Relaxed surfaces of C3Ta4Ga2 (P-3m1)

Miller indices refer to the conventional cell with roughly a = 3.1 Å, c = 14.4 Å. A slab's termination, or an adsorbate's site, needn't be the most stable one. Unless it was free, the lattice is the bulk crystal's, which may come from another functional.

A (0001) slab (3 C, 2 Ga and 4 Ta atoms), relaxed in r2SCAN with the first 3 atoms held:
9
Lattice="3.1175 0 0 -1.5587 2.6998 0 0 0 27.0108" pbc="T T F"
Ta 1.559 0.9 12.168
C 0 0 13.505
Ta 0 1.8 14.842
Ga 1.559 0.9 7.457
Ta 0 0 9.702
C 0 1.8 10.891
C 1.559 0.9 16.12
Ta 0 0 17.309
Ga 0 1.8 19.553
